Relaxed crystal structures

ThPtP (P-6m2), relaxed in r2SCAN:
{"group": "P-6m2", "cell": {"a": 4.201, "c": 4.014}, "sites": [["Th", "1a", 0, 0, 0], ["Pt", "1d", "1/3", "2/3", 0.5], ["P", "1f", "2/3", "1/3", 0.5]]}

ThP (Fm-3m), relaxed in PBEsol:
{"group": "Fm-3m", "cell": {"a": 5.801}, "sites": [["Th", "4a", 0, 0, 0], ["P", "4b", 0.5, 0.5, 0.5]]}

ThPt (Cmcm), relaxed in PBEsol:
{"group": "Cmcm", "cell": {"a": 3.902, "b": 11.099, "c": 4.413}, "sites": [["Th", "4c", 0, 0.1364, 0.25], ["Pt", "4c", 0, 0.4047, 0.25]]}

ThP2 (Pnma), relaxed in r2SCAN:
{"group": "Pnma", "cell": {"a": 7.246, "b": 3.868, "c": 9.422}, "sites": [["Th", "4c", 0.2007, 0.25, 0.1533], ["P", "4c", 0.0825, 0.25, 0.4612], ["P", "4c", 0.1035, 0.25, 0.8396]]}

Th3Pt4 (R-3), relaxed in r2SCAN:
{"group": "R-3", "cell": {"a": 13.801, "c": 5.787}, "sites": [["Th", "18f", 0.0399, 0.2094, 0.2387], ["Pt", "3a", 0, 0, 0], ["Pt", "3b", 0, 0, 0.5], ["Pt", "18f", 0.0565, 0.2769, 0.7179]]}

Th2PtP2 (P63/mmc), relaxed in r2SCAN:
{"group": "P6_3/mmc", "cell": {"a": 4.169, "c": 14.766}, "sites": [["Th", "4f", "1/3", "2/3", 0.6115], ["Pt", "2b", 0, 0, 0.25], ["P", "2a", 0, 0, 0], ["P", "2c", "1/3", "2/3", 0.25]]}

ThPt2 (I4/mmm), relaxed in r2SCAN:
{"group": "I4/mmm", "cell": {"a": 4.176, "c": 14.489}, "sites": [["Th", "4e", 0, 0, 0.156], ["Pt", "4c", 0, 0.5, 0], ["Pt", "4e", 0, 0, 0.364]]}

Th2Pt4P3 (I-4m2), relaxed in r2SCAN:
{"group": "I-4m2", "cell": {"a": 4.15, "c": 19.435}, "sites": [["Th", "4e", 0, 0, 0.1323], ["Pt", "4e", 0, 0, 0.3074], ["Pt", "4f", 0, 0.5, -0.0028], ["P", "2c", 0, 0.5, 0.25], ["P", "4e", 0, 0, 0.4279]]}
